Relaxed structures from a DFT study of an O vacancy near the interface of amorphous ZrO2 on amorphous Al2O3

They can include metastable forms and reference structures, such as a clean host or a free molecule. Learned potentials proposed many of the starting structures, and made any amorphous part.

A periodic cell (Al52O157Zr40, charge +2), relaxed in r2SCAN:
249
Lattice="11 0 0 0 11 0 0 0 23.5601" pbc="T T T"
O 0.754 4.608 0.106
Zr 10.979 6.679 0.097
Al 3.284 7.234 0.087
Zr 4.734 2.232 0.435
O 9.678 3.143 0.451
O 7.249 7.378 0.477
O 2.341 0.332 0.613
O 3.699 5.516 0.571
Zr 1.225 9.63 0.575
O 8.605 0.198 1.042
O 10.145 8.432 0.966
Zr 8.055 9.134 1.017
Zr 4.539 10.006 1.106
Zr 8.215 2.049 1.259
O 1.662 7.643 1.262
O 4.418 7.82 1.445
O 7.429 5.02 1.585
O 0.905 2.082 1.686
Zr 5.292 5.816 1.929
O 6.373 9.942 1.864
O 4.439 1.087 2.032
O 5.037 3.675 1.983
O 10.249 5.99 2.044
Zr 0.025 3.955 2.113
O 0.676 9.959 2.497
O 3.21 9.899 2.63
Zr 2.065 0.71 2.839
O 7.003 1.643 2.852
Zr 10.58 8.114 3.047
O 1.57 4.405 3.145
O 8.528 9.057 3.067
O 9.361 3.53 3.328
Zr 2.932 7.957 3.288
Zr 8.222 5.357 3.42
O 3.896 6.162 3.393
O 6.612 6.719 3.375
Zr 5.166 2.421 3.634
Zr 7.338 10.731 3.707
O 1.191 7.14 3.922
O 9.083 0.744 4.159
O 3.316 1.618 4.165
O 6.899 3.943 4.242
O 9.323 6.972 4.35
O 0.976 0.835 4.527
O 5.944 9.464 4.494
O 4.387 3.943 4.709
Zr 2.648 5.029 4.695
Zr 7.407 7.917 4.921
Zr 8.303 2.489 5.007
O 10.793 8.973 4.993
O 6.478 1.377 5.248
O 3.357 8.429 5.166
Zr 10.4 10.873 5.519
O 8.317 9.772 5.585
O 1.823 3.415 5.687
O 7.478 5.975 5.704
Zr 5.776 4.766 6.042
Zr 2.349 1.42 6.067
Zr 10.852 7.163 6.075
O 1.543 5.94 6.2
Zr 4.715 9.411 6.233
O 4.141 0.38 6.297
O 9.962 1.966 6.271
O 10.14 5.162 6.256
O 4.098 5.926 6.467
O 7.674 3.459 6.702
O 6.493 8.284 6.707
O 1.287 10.861 6.789
O 4.824 3.241 7.21
Zr 0.687 4.13 7.226
Zr 5.73 1.4 7.478
Zr 8.463 5.231 7.549
O 1.053 8.092 7.467
O 9.893 10.448 7.548
O 9.327 7.331 7.614
Zr 7.79 9.7 7.608
O 7.756 0.801 7.725
Zr 2.802 6.898 7.763
O 1.514 2.32 7.927
O 6.391 5.285 8
O 3.72 8.732 8.013
O 5.801 10.337 7.959
Zr 9.53 1.617 8.274
O 9.961 3.739 8.425
Zr 0.715 9.879 8.475
O 1.485 5.428 8.577
O 3.936 0.993 8.855
Zr 5.063 4.196 9.073
O 6.147 2.406 9.259
O 4.078 6.04 9.442
O 10.975 0.722 9.527
O 8.388 9.284 9.506
O 8.585 5.587 9.575
Zr 4.29 10.053 9.586
Zr 2.224 1.777 9.802
O 3.18 3.64 9.798
O 2.168 10.419 9.848
Zr 9.455 7.441 9.924
O 0.044 8.703 10.048
O 8.923 2.171 10.149
O 2.269 7.396 10.248
O 5.787 8.496 10.174
Zr 2.081 5.331 10.536
O 0.794 3.682 10.641
Zr 9.586 4.052 10.646
O 5.829 10.953 10.691
O 5.567 4.034 11.113
O 10.652 6.057 11.101
Zr 4.496 7.251 11.084
Zr 5.64 1.883 11.166
Zr 7.278 9.607 11.21
O 3.709 1.572 11.44
Zr 10.173 0.842 11.487
O 3.67 9.094 11.464
O 8.461 7.839 11.611
Zr 1.555 8.937 11.57
O 1.287 1.419 11.769
O 8.204 0.333 11.958
O 8.23 4.447 12.166
O 3.255 5.918 12.2
O 6.177 6.549 12.228
O 10.175 2.727 12.3
Al 6.505 4.814 12.323
O 10.953 10.088 12.292
Al 0.889 3.154 12.375
Al 2.751 1.193 12.912
Al 10.784 6.272 12.88
O 6.489 2.098 12.987
O 1.145 7.449 13.024
Al 7.566 7.329 13.132
O 0.734 4.786 13.183
O 6.97 9.079 13.184
O 2.126 10.442 13.409
O 2.239 2.874 13.545
Al 8.12 1.312 13.552
O 9.117 6.297 13.699
O 4.281 0.596 13.789
O 9.843 0.724 13.84
Al 2.751 6.575 13.802
O 6.62 4.58 14.082
O 3.579 8.158 14.146
Al 0.342 10.648 14.052
Al 8.41 4.522 14.153
Al 5.633 1.484 14.426
Al 3.603 9.986 14.425
O 8.654 2.792 14.486
O 4.393 5.807 14.666
O 7.041 0.421 14.757
Al 1.56 4.068 14.835
O 6.781 7.29 14.919
Al 6.863 9.641 14.863
O 0.881 1.161 15.084
Al 10.255 2.098 15.062
O 1.966 5.813 15.245
Al 4.917 7.475 15.182
Al 5.396 4.552 15.337
O 10.82 9.59 15.366
O 10.856 3.806 15.453
O 5.193 9.455 15.473
O 5.215 2.734 15.62
O 8.232 9.12 15.857
O 3.126 10.81 15.949
O 8.447 5.174 15.972
Al 8.22 7.239 16.085
Al 2.216 1.326 16.223
O 2.408 3.175 16.173
O 9.652 1.155 16.443
O 10.003 7.036 16.375
Al 9.353 10.361 16.505
Al 10.274 5.149 16.588
Al 0.086 8.405 16.652
O 4.282 7.276 16.847
Al 2.33 6.221 16.982
O 5.867 4.849 17.077
Al 4.375 10.254 17.172
O 1.646 7.881 17.334
Al 5.513 2.324 17.383
O 7.251 2.801 17.533
Al 7.658 4.617 17.511
O 0.762 5.444 17.509
O 5.381 0.635 17.607
Al 8.515 1.613 17.651
O 7.35 7.04 17.674
O 10.396 9.678 17.78
O 8.067 10.931 17.834
O 2.537 1.53 17.935
Al 2.553 3.368 17.969
Al 5.597 7.517 17.985
O 9.606 4.302 18.085
O 3.22 5.126 18.094
O 5.531 9.235 18.18
O 2.993 10.062 18.377
O 4.441 3.111 18.628
Al 4.929 4.903 18.654
Al 2.162 8.646 18.847
Al 6.851 10.183 18.83
O 9.187 1.981 19.218
O 1.187 3.503 19.153
Al 0.158 4.991 19.163
O 7.63 4.982 19.293
Al 10.754 10.407 19.34
Al 2.738 0.503 19.44
O 5.319 6.51 19.38
Al 7.99 6.872 19.435
O 9.732 6.736 19.474
O 0.904 0.635 19.739
O 7.671 8.794 19.666
Al 8.862 3.727 19.756
O 0.683 8.972 19.798
O 1.135 6.201 20.12
O 3.058 7.929 20.159
O 6.753 0.337 20.301
Al 1.052 2.289 20.424
Al 10.967 7.477 20.39
Al 8.35 1.098 20.495
O 2.797 1.988 20.517
O 5.41 4.362 20.494
Al 4.02 3.203 20.648
O 9.542 10.745 20.623
O 10.265 4.198 20.725
O 3.777 10.633 20.736
Al 2.697 6.338 20.979
O 8.005 2.755 21.162
Al 5.718 6.021 21.207
O 7.273 6.908 21.173
O 3.009 4.571 21.361
Al 7.203 8.656 21.365
Al 3.956 8.887 21.39
Al 5.293 0.242 21.461
O 5.135 2.196 21.657
O 5.648 9.346 21.688
Al 6.522 3.359 21.882
O 4.335 6.955 21.949
O 10.646 8.082 22.026
O 0.516 2.424 22.137
Al 9.938 9.77 22.076
Al 10.378 3.889 22.527
O 8.286 9.432 22.509
O 6.452 4.99 22.615
O 1.904 6.517 22.61
O 9.425 5.535 22.924
O 0.092 10.694 22.95
Al 2.513 4.645 23.116
O 3.156 9.008 23.072
O 5.096 0.314 23.238
Al 1.433 1.762 23.546
O 6.757 2.539 23.55
O 2.873 2.9 23.466
Al 7.761 5.778 23.526

A periodic cell (Al52O157Zr40, charge +1, net moment 1 μB), relaxed in r2SCAN:
249
Lattice="11 0 0 0 11 0 0 0 23.5601" pbc="T T T"
Al 7.849 5.623 0.018
O 0.811 4.55 0.107
Zr 0.113 6.585 0.237
O 8.602 0.551 0.406
Zr 4.659 2.184 0.429
O 9.657 3.204 0.355
Zr 1.192 9.48 0.357
O 2.385 0.151 0.541
O 3.97 5.352 0.485
O 7.139 7.148 0.569
O 9.975 8.28 1.02
Zr 7.964 8.846 1.007
Zr 4.503 9.99 1.111
Zr 8.105 2.314 1.225
O 1.459 7.649 1.492
O 4.436 7.732 1.47
O 0.887 1.944 1.593
O 7.487 4.75 1.565
O 6.412 9.933 1.762
O 4.375 0.995 2.017
O 5.003 3.558 2.03
Zr 5.411 5.646 2.006
Zr 0.039 3.803 2.053
O 10.26 5.822 2.125
O 0.622 9.959 2.305
O 6.964 1.517 2.736
O 3.219 9.799 2.684
Zr 2.016 0.58 2.754
Zr 10.647 8.121 3.007
O 8.507 9.075 3.027
O 9.315 3.29 3.1
O 1.591 4.302 3.094
O 6.716 6.64 3.331
Zr 2.962 7.854 3.29
O 3.928 6.056 3.398
Zr 8.384 5.259 3.507
Zr 5.139 2.306 3.655
Zr 7.323 10.695 3.698
O 1.2 7.082 4.01
O 9.059 0.708 4.124
O 3.265 1.519 4.122
O 6.79 3.872 4.176
O 9.37 7 4.364
O 0.94 0.761 4.464
O 5.935 9.404 4.456
Zr 2.63 4.931 4.657
O 4.324 3.811 4.755
Zr 8.312 2.522 4.944
Zr 7.428 7.862 4.885
O 10.848 9 4.931
O 6.449 1.343 5.21
O 3.387 8.326 5.191
Zr 10.36 10.864 5.487
O 8.323 9.729 5.568
O 1.734 3.354 5.651
O 7.496 5.921 5.666
Zr 2.321 1.379 5.993
Zr 5.793 4.679 5.997
Zr 10.923 7.15 6.003
O 1.582 5.879 6.192
Zr 4.728 9.383 6.21
O 4.13 0.356 6.302
O 9.959 1.952 6.256
O 10.174 5.182 6.259
O 4.129 5.861 6.469
O 7.64 3.441 6.684
O 6.497 8.249 6.676
O 1.276 10.85 6.77
O 4.824 3.215 7.223
Zr 0.698 4.112 7.233
O 1.073 8.073 7.433
Zr 5.738 1.381 7.463
Zr 8.467 5.225 7.515
O 9.891 10.427 7.533
O 9.303 7.35 7.61
Zr 7.801 9.65 7.584
O 7.755 0.767 7.716
Zr 2.847 6.867 7.699
O 1.544 2.31 7.927
O 5.809 10.306 7.943
O 6.404 5.278 7.969
O 3.733 8.708 8.002
Zr 9.518 1.599 8.251
O 9.96 3.729 8.403
Zr 0.714 9.86 8.442
O 1.508 5.438 8.57
O 3.976 0.987 8.884
Zr 5.082 4.209 9.046
O 6.167 2.411 9.246
O 4.078 6.048 9.442
O 10.963 0.707 9.516
O 8.391 9.299 9.504
O 8.585 5.58 9.553
Zr 4.298 10.039 9.566
Zr 2.243 1.769 9.787
O 3.195 3.635 9.797
O 2.171 10.415 9.821
Zr 9.449 7.445 9.892
O 0.046 8.703 10.039
O 8.933 2.18 10.139
O 5.787 8.493 10.182
O 2.273 7.4 10.298
Zr 2.101 5.331 10.517
O 0.787 3.709 10.638
Zr 9.58 4.063 10.631
O 5.823 10.953 10.698
Zr 5.627 1.892 11.134
O 5.586 4.053 11.093
O 10.635 6.073 11.095
Zr 4.478 7.263 11.092
Zr 7.285 9.622 11.199
Zr 10.175 0.85 11.473
O 3.704 1.585 11.455
O 3.669 9.117 11.465
O 8.441 7.841 11.587
Zr 1.552 8.954 11.56
O 1.281 1.435 11.76
O 8.203 0.356 11.951
O 8.238 4.48 12.172
O 3.25 5.918 12.216
O 6.165 6.566 12.245
O 10.169 2.734 12.3
Al 6.507 4.831 12.316
O 10.935 10.096 12.312
Al 0.878 3.177 12.367
Al 2.731 1.22 12.918
Al 10.773 6.297 12.867
O 6.477 2.125 12.965
O 1.135 7.47 13.029
Al 7.563 7.356 13.12
O 0.702 4.805 13.198
O 6.996 9.11 13.189
O 2.11 10.463 13.421
Al 8.113 1.344 13.539
O 2.23 2.914 13.533
O 9.112 6.345 13.705
O 4.252 0.638 13.818
Al 2.733 6.605 13.802
O 9.821 0.741 13.856
O 6.614 4.607 14.082
O 3.566 8.189 14.142
Al 0.317 10.664 14.073
Al 8.405 4.567 14.158
Al 5.621 1.528 14.407
Al 3.587 10.017 14.433
O 8.649 2.832 14.482
O 7.023 0.466 14.749
O 4.385 5.843 14.672
Al 1.542 4.107 14.832
O 6.775 7.344 14.932
Al 6.862 9.684 14.865
O 0.88 1.206 15.047
Al 10.254 2.143 15.042
Al 4.905 7.514 15.175
Al 5.391 4.591 15.337
O 1.951 5.853 15.26
O 10.844 3.856 15.482
O 5.182 9.492 15.467
O 10.821 9.675 15.474
O 5.213 2.766 15.624
O 8.222 9.197 15.893
O 8.438 5.243 15.967
O 3.099 10.821 15.969
Al 8.218 7.315 16.081
Al 2.186 1.346 16.216
O 2.391 3.196 16.16
O 9.985 7.114 16.425
O 9.688 1.232 16.452
Al 10.268 5.223 16.606
Al 9.348 10.443 16.576
O 4.248 7.333 16.837
Al 0.046 8.488 16.773
Al 2.314 6.294 16.995
O 5.849 4.946 17.068
Al 4.332 10.256 17.191
Al 5.508 2.332 17.377
O 1.613 7.942 17.414
O 7.221 2.9 17.528
Al 7.635 4.744 17.527
O 0.742 5.54 17.548
O 5.379 0.633 17.631
Al 8.531 1.755 17.606
O 7.368 7.109 17.685
O 8.038 0.087 17.811
O 2.473 1.547 17.93
O 10.325 9.748 17.915
Al 2.517 3.394 17.951
Al 5.585 7.536 17.967
O 9.567 4.447 18.101
O 3.188 5.153 18.072
O 5.514 9.251 18.184
O 2.963 10.073 18.415
O 4.41 3.131 18.579
Al 4.884 4.93 18.626
Al 6.783 10.323 18.753
Al 2.096 8.69 18.946
O 1.154 3.57 19.13
O 9.167 2.127 19.176
Al 0.17 5.104 19.219
O 7.622 5.125 19.318
O 5.272 6.528 19.341
Al 2.658 0.518 19.444
Al 8.084 7.035 19.417
O 7.772 9.012 19.59
Al 10.617 10.428 19.558
O 9.801 6.89 19.664
O 0.822 0.663 19.757
Al 8.837 3.857 19.762
O 0.646 9.039 19.937
O 6.663 0.455 20.232
O 3.038 7.943 20.218
O 1.145 6.239 20.264
Al 8.222 1.279 20.39
Al 1.001 2.336 20.379
O 5.387 4.373 20.447
O 2.75 2.013 20.464
Al 3.989 3.208 20.606
O 10.259 4.274 20.709
Al 0.037 7.564 20.684
O 3.712 10.654 20.769
O 9.423 0.067 20.853
Al 2.741 6.328 21.044
O 7.932 2.872 21.102
Al 5.854 6.051 21.087
O 7.286 7.094 21.056
Al 7.294 8.823 21.275
Al 5.247 0.294 21.441
O 3.016 4.547 21.354
Al 3.997 8.917 21.371
O 5.084 2.204 21.616
O 5.691 9.419 21.602
Al 6.443 3.414 21.831
O 4.472 6.943 21.886
O 0.485 2.455 22.077
O 6.626 5.053 22.449
O 0.189 8.085 22.377
Al 10.427 3.936 22.487
O 8.372 9.356 22.567
Al 9.458 10.785 22.638
O 2.129 6.415 22.781
O 9.502 5.593 22.924
O 0.149 10.977 23.03
Al 2.588 4.563 23.135
O 3.243 8.893 23.08
O 5.081 0.301 23.221
Al 1.309 1.525 23.438
O 2.813 2.779 23.429
O 6.621 2.675 23.506
Al 3.654 7.094 23.53

A periodic cell (Al52O157Zr40, charge +1, net moment 1 μB), relaxed in r2SCAN:
249
Lattice="11 0 0 0 11 0 0 0 23.5601" pbc="T T T"
Al 3.321 7.145 0.077
O 0.725 4.52 0.153
Zr 0.049 6.572 0.181
Zr 1.138 9.479 0.346
Zr 4.624 2.218 0.392
O 9.609 3.105 0.472
O 7.16 7.275 0.517
O 2.353 0.16 0.592
O 3.755 5.412 0.556
O 8.767 0.044 0.722
Zr 8.114 1.909 0.93
O 10.094 8.319 1.041
Zr 8.04 8.967 1.013
Zr 4.518 9.984 1.081
O 1.689 7.568 1.286
O 4.426 7.78 1.419
O 7.449 4.952 1.569
O 0.857 1.947 1.654
O 6.41 9.954 1.789
Zr 5.344 5.765 1.892
O 4.41 1.052 1.993
O 5.035 3.629 1.965
O 10.207 5.867 2.116
Zr 0.049 3.819 2.152
O 0.764 9.835 2.38
O 7.071 1.569 2.641
O 3.347 9.86 2.731
Zr 2.083 0.588 2.765
O 1.63 4.344 3.091
Zr 10.619 8.106 3.052
O 8.525 9.067 3.066
Zr 2.955 7.919 3.262
Zr 8.312 5.337 3.371
O 3.932 6.131 3.373
O 6.664 6.69 3.354
O 9.491 3.578 3.525
Zr 5.197 2.368 3.571
Zr 7.329 10.723 3.69
O 1.207 7.101 3.928
O 9.091 0.724 4.146
O 3.32 1.574 4.112
O 6.937 3.893 4.19
O 9.347 6.986 4.367
O 0.988 0.751 4.472
O 5.954 9.44 4.471
O 4.415 3.88 4.679
Zr 2.686 4.986 4.654
Zr 7.427 7.888 4.897
Zr 8.361 2.488 4.98
O 10.837 8.977 4.98
O 6.503 1.337 5.112
O 3.38 8.34 5.191
Zr 10.402 10.859 5.511
O 8.336 9.749 5.582
O 1.822 3.386 5.651
O 7.504 5.945 5.69
Zr 2.356 1.394 5.988
Zr 5.824 4.705 5.991
Zr 10.889 7.147 6.051
O 1.579 5.91 6.167
Zr 4.726 9.389 6.204
O 4.154 0.369 6.287
O 10.005 1.951 6.268
O 10.172 5.169 6.269
O 4.132 5.859 6.447
O 7.691 3.438 6.678
O 6.499 8.264 6.686
O 1.296 10.858 6.779
O 4.85 3.216 7.187
Zr 0.717 4.112 7.212
Zr 5.73 1.381 7.483
Zr 8.483 5.232 7.532
O 1.076 8.075 7.452
O 9.904 10.436 7.548
O 9.333 7.337 7.608
Zr 7.8 9.676 7.587
O 7.76 0.79 7.68
Zr 2.846 6.879 7.695
O 1.552 2.313 7.912
O 5.812 10.316 7.949
O 6.414 5.268 7.969
O 3.736 8.716 8
Zr 9.532 1.608 8.262
O 9.982 3.73 8.413
Zr 0.73 9.867 8.456
O 1.517 5.433 8.55
O 3.974 0.99 8.868
Zr 5.076 4.206 9.038
O 6.159 2.409 9.242
O 4.084 6.051 9.428
O 10.979 0.723 9.519
O 8.388 9.293 9.502
O 8.593 5.59 9.559
Zr 4.299 10.042 9.573
Zr 2.234 1.774 9.787
O 3.197 3.638 9.778
O 2.18 10.426 9.827
Zr 9.457 7.449 9.916
O 0.049 8.713 10.049
O 8.922 2.175 10.13
O 5.785 8.5 10.178
O 2.273 7.402 10.284
Zr 2.099 5.337 10.511
O 0.803 3.702 10.638
Zr 9.589 4.056 10.631
O 5.826 10.961 10.693
Zr 5.624 1.897 11.145
O 5.585 4.056 11.08
O 10.648 6.068 11.094
Zr 4.484 7.261 11.087
Zr 7.282 9.622 11.205
O 3.7 1.589 11.446
Zr 10.176 0.843 11.479
O 3.669 9.112 11.463
O 8.454 7.847 11.602
Zr 1.552 8.948 11.581
O 1.282 1.43 11.758
O 8.202 0.352 11.95
O 8.239 4.468 12.151
O 3.251 5.913 12.205
O 6.173 6.567 12.223
O 10.169 2.729 12.28
Al 6.515 4.832 12.301
O 10.937 10.097 12.313
Al 0.88 3.168 12.37
Al 2.734 1.213 12.917
Al 10.778 6.284 12.873
O 6.472 2.126 12.966
O 1.139 7.46 13.024
Al 7.56 7.351 13.133
O 0.7 4.79 13.197
O 6.981 9.105 13.182
O 2.108 10.463 13.416
Al 8.111 1.343 13.541
O 2.224 2.895 13.541
O 9.114 6.321 13.694
O 4.256 0.632 13.809
Al 2.755 6.59 13.81
O 9.819 0.744 13.859
O 6.618 4.619 14.064
O 3.563 8.186 14.14
Al 0.315 10.668 14.081
Al 8.407 4.561 14.158
Al 5.617 1.526 14.419
Al 3.586 10.012 14.435
O 8.647 2.828 14.471
O 7.023 0.464 14.739
O 4.387 5.856 14.663
Al 1.533 4.088 14.839
O 6.778 7.324 14.918
Al 6.858 9.689 14.859
O 0.858 1.196 15.078
Al 10.23 2.127 15.086
Al 4.91 7.527 15.186
Al 5.395 4.604 15.322
O 1.952 5.833 15.252
O 10.811 9.651 15.443
O 10.833 3.841 15.48
O 5.183 9.488 15.455
O 5.206 2.795 15.593
O 8.222 9.178 15.862
O 8.428 5.216 15.971
O 3.08 10.81 15.957
Al 8.2 7.308 16.097
Al 2.181 1.336 16.23
O 2.385 3.188 16.168
O 9.972 7.088 16.413
O 9.643 1.221 16.49
Al 10.248 5.196 16.61
Al 9.327 10.421 16.57
Al 0.041 8.464 16.738
O 4.281 7.338 16.847
Al 2.282 6.265 16.993
O 5.842 4.901 17.067
Al 4.33 10.291 17.192
Al 5.492 2.38 17.358
O 1.613 7.922 17.37
O 5.315 0.699 17.539
O 7.227 2.861 17.528
Al 7.632 4.676 17.512
O 0.726 5.505 17.536
Al 8.499 1.679 17.706
O 7.338 7.123 17.681
O 8.015 0.002 17.81
O 2.47 1.546 17.94
O 10.327 9.711 17.877
Al 2.509 3.389 17.96
Al 5.584 7.587 17.996
O 9.573 4.387 18.106
O 3.183 5.161 18.075
O 5.514 9.307 18.199
O 2.953 10.072 18.399
O 4.396 3.149 18.604
Al 4.887 4.958 18.634
Al 6.846 10.253 18.849
Al 2.108 8.666 18.904
O 1.148 3.549 19.14
Al 0.145 5.063 19.212
O 9.113 2.071 19.279
O 7.604 5.096 19.273
Al 2.653 0.506 19.449
O 5.275 6.558 19.365
Al 8.016 6.96 19.442
Al 10.646 10.391 19.507
O 7.687 8.879 19.648
O 0.824 0.647 19.749
O 9.743 6.853 19.663
Al 8.817 3.834 19.77
O 0.662 9.002 19.887
O 1.124 6.239 20.181
O 3.039 7.923 20.176
O 6.685 0.43 20.268
Al 0.977 2.316 20.394
O 2.728 1.995 20.485
O 5.361 4.404 20.462
Al 8.259 1.263 20.634
Al 3.963 3.202 20.579
Al 0.005 7.548 20.626
O 10.246 4.251 20.729
O 9.444 10.889 20.735
O 3.72 10.633 20.759
Al 2.697 6.312 21.007
O 7.889 2.98 21.117
O 7.25 6.976 21.143
Al 5.718 6.074 21.168
O 2.99 4.528 21.346
Al 7.247 8.718 21.344
Al 5.252 0.271 21.432
Al 3.957 8.881 21.381
O 5.052 2.213 21.606
O 5.657 9.37 21.657
Al 6.383 3.453 21.819
O 4.333 6.951 21.945
O 0.444 2.445 22.101
O 0.098 8.061 22.33
Al 10.342 3.879 22.53
O 8.379 9.302 22.531
O 6.408 5.059 22.587
Al 9.422 10.766 22.555
O 1.967 6.351 22.672
O 9.425 5.523 22.936
O 0.124 10.992 23.019
Al 2.49 4.555 23.114
O 3.126 8.933 23.052
O 5.085 0.32 23.216
O 2.757 2.78 23.442
Al 1.264 1.524 23.474
O 6.611 2.633 23.464
Al 7.76 5.719 23.514

A periodic cell (Al52O157Zr40, charge +2), relaxed in HSE06:
249
Lattice="11 0 0 0 11 0 0 0 23.5601" pbc="T T T"
O 0.779 4.561 0.167
Zr 0.077 6.597 0.241
O 8.578 0.393 0.324
Zr 4.632 2.194 0.42
Zr 1.186 9.489 0.384
O 9.638 3.169 0.47
O 3.929 5.368 0.51
O 7.171 7.237 0.524
O 2.359 0.174 0.585
O 9.972 8.307 1.029
Zr 7.98 8.925 0.967
Zr 8.075 2.136 1.07
Zr 4.503 9.999 1.118
O 1.423 7.66 1.491
O 4.416 7.732 1.473
O 7.465 4.878 1.562
O 0.879 1.972 1.659
O 6.405 9.956 1.761
O 4.404 1.011 2.015
O 5.04 3.567 2.022
Zr 5.349 5.671 2.005
O 10.196 5.817 2.115
Zr 0.07 3.842 2.166
O 0.628 9.978 2.325
O 7.047 1.544 2.696
O 3.218 9.804 2.677
Zr 2.031 0.589 2.776
Zr 10.639 8.183 3.013
O 8.509 9.119 3.006
O 1.615 4.366 3.151
O 6.701 6.661 3.335
Zr 2.946 7.869 3.298
O 9.455 3.528 3.449
Zr 8.351 5.343 3.375
O 3.914 6.071 3.403
Zr 5.176 2.297 3.63
Zr 7.336 10.696 3.706
O 1.174 7.169 4.013
O 9.072 0.722 4.144
O 3.301 1.531 4.127
O 6.959 3.908 4.193
O 9.345 7.013 4.315
O 0.973 0.751 4.484
O 5.959 9.423 4.465
O 4.451 3.825 4.721
Zr 2.73 4.907 4.72
Zr 7.439 7.883 4.895
Zr 8.338 2.479 4.979
O 10.806 9.004 4.953
O 6.492 1.345 5.142
O 3.43 8.331 5.168
Zr 10.378 10.867 5.512
O 8.321 9.748 5.562
O 1.83 3.345 5.686
O 7.522 5.959 5.681
Zr 2.338 1.353 6.004
Zr 5.875 4.677 6.014
Zr 10.955 7.147 5.988
O 1.619 5.883 6.166
Zr 4.747 9.378 6.22
O 4.14 0.347 6.314
O 9.967 1.923 6.267
O 10.219 5.186 6.259
O 4.148 5.816 6.457
O 7.733 3.476 6.648
O 6.519 8.271 6.671
O 1.261 10.846 6.777
O 4.909 3.207 7.212
Zr 0.73 4.106 7.232
O 1.101 8.063 7.414
Zr 5.712 1.355 7.534
Zr 8.529 5.261 7.514
O 9.882 10.428 7.536
O 9.351 7.319 7.607
Zr 7.804 9.681 7.583
O 7.747 0.788 7.708
Zr 2.864 6.855 7.69
O 1.554 2.291 7.927
O 6.451 5.252 7.964
O 3.764 8.679 7.986
O 5.814 10.29 7.952
Zr 9.53 1.602 8.266
O 10.004 3.726 8.396
Zr 0.703 9.849 8.447
O 1.554 5.415 8.541
O 3.993 0.965 8.898
Zr 5.124 4.203 9.047
O 6.16 2.391 9.267
O 4.109 6.026 9.447
O 10.951 0.682 9.511
O 8.613 5.576 9.538
O 8.36 9.262 9.485
Zr 4.298 10.009 9.577
Zr 2.257 1.761 9.788
O 3.236 3.608 9.754
O 2.173 10.399 9.785
Zr 9.443 7.434 9.905
O 0.05 8.678 10.024
O 8.961 2.188 10.126
O 5.764 8.495 10.199
O 2.288 7.366 10.273
Zr 2.165 5.305 10.483
O 0.833 3.73 10.644
Zr 9.6 4.07 10.636
O 5.809 10.943 10.707
Zr 5.599 1.878 11.146
O 5.595 4.033 11.086
O 10.599 6.065 11.105
Zr 4.474 7.255 11.1
Zr 7.28 9.616 11.198
O 3.638 9.094 11.446
Zr 10.184 0.855 11.475
O 3.685 1.586 11.456
O 8.432 7.844 11.581
Zr 1.538 8.922 11.552
O 1.281 1.436 11.736
O 8.214 0.338 11.927
O 8.241 4.471 12.15
O 3.246 5.905 12.202
O 6.161 6.553 12.227
O 10.182 2.743 12.265
Al 6.516 4.82 12.305
O 10.955 10.097 12.289
Al 0.886 3.182 12.366
Al 2.716 1.209 12.923
Al 10.766 6.279 12.869
O 6.466 2.097 12.954
O 1.129 7.456 13.005
Al 7.556 7.344 13.113
O 0.692 4.794 13.218
O 6.989 9.098 13.173
O 2.101 10.463 13.429
Al 8.106 1.324 13.523
O 2.206 2.891 13.546
O 9.1 6.328 13.701
O 4.242 0.629 13.813
O 9.832 0.749 13.816
Al 2.731 6.583 13.8
O 6.612 4.597 14.069
O 3.55 8.176 14.134
Al 0.311 10.658 14.068
Al 8.402 4.557 14.153
Al 5.617 1.506 14.405
O 8.646 2.819 14.449
Al 3.578 10.01 14.439
O 7.019 0.441 14.73
O 4.382 5.834 14.658
Al 1.516 4.095 14.844
O 6.765 7.345 14.922
Al 6.844 9.656 14.854
Al 10.238 2.131 15.037
O 0.854 1.189 15.07
Al 4.887 7.506 15.171
Al 5.387 4.58 15.324
O 1.946 5.84 15.26
O 10.82 3.843 15.495
O 5.163 9.479 15.451
O 10.79 9.66 15.453
O 5.209 2.753 15.614
O 8.195 9.184 15.902
O 8.425 5.225 15.974
O 3.092 10.826 15.973
Al 8.199 7.302 16.084
Al 2.167 1.343 16.224
O 2.368 3.184 16.169
O 9.629 1.213 16.424
O 9.964 7.106 16.425
Al 10.249 5.215 16.618
Al 9.322 10.427 16.568
O 4.237 7.309 16.829
Al 0.031 8.48 16.756
Al 2.295 6.285 16.994
O 5.826 4.922 17.062
Al 4.302 10.267 17.205
Al 5.488 2.334 17.373
O 1.595 7.939 17.412
O 7.203 2.893 17.524
Al 7.61 4.738 17.532
O 5.371 0.631 17.637
Al 8.5 1.74 17.6
O 0.724 5.537 17.553
O 7.341 7.076 17.682
O 8.03 0.071 17.844
O 2.449 1.546 17.94
O 10.322 9.748 17.892
Al 2.49 3.39 17.958
Al 5.563 7.528 17.962
O 9.563 4.457 18.127
O 3.162 5.144 18.072
O 5.476 9.245 18.17
O 2.931 10.08 18.427
O 4.387 3.126 18.582
Al 4.855 4.923 18.612
Al 6.745 10.313 18.747
Al 2.069 8.688 18.947
O 1.139 3.571 19.149
O 9.14 2.124 19.166
Al 0.148 5.096 19.226
O 7.597 5.098 19.323
O 5.241 6.518 19.337
Al 8.046 7.006 19.421
Al 2.622 0.527 19.456
Al 10.611 10.434 19.52
O 7.698 8.973 19.577
O 9.759 6.878 19.695
O 0.794 0.678 19.773
Al 8.829 3.846 19.768
O 0.612 9.037 19.93
O 6.634 0.435 20.242
O 2.998 7.95 20.236
O 1.111 6.239 20.274
Al 8.194 1.259 20.362
Al 0.964 2.353 20.412
O 2.713 2.017 20.486
O 5.352 4.369 20.451
Al 3.948 3.215 20.613
O 10.247 4.227 20.746
Al 0.004 7.565 20.685
O 9.407 0.045 20.805
O 3.688 10.657 20.777
O 7.906 2.846 21.102
Al 5.798 6.048 21.085
Al 2.701 6.332 21.058
O 7.242 7.063 21.061
Al 7.245 8.793 21.261
Al 5.219 0.291 21.444
O 2.988 4.554 21.383
Al 3.961 8.925 21.381
O 5.045 2.212 21.629
O 5.659 9.415 21.633
Al 6.412 3.422 21.793
O 4.426 6.944 21.896
O 0.462 2.455 22.132
O 0.162 8.079 22.385
O 6.572 5.048 22.46
O 8.395 9.281 22.499
Al 9.495 10.68 22.547
Al 10.393 3.92 22.554
O 2.087 6.416 22.799
O 9.477 5.563 22.943
O 0.144 10.959 23.037
O 3.214 8.909 23.103
O 5.047 0.316 23.228
Al 2.547 4.575 23.157
Al 1.284 1.544 23.492
O 6.609 2.657 23.474
O 2.793 2.796 23.471
Al 7.809 5.688 23.533
Al 3.61 7.106 23.537
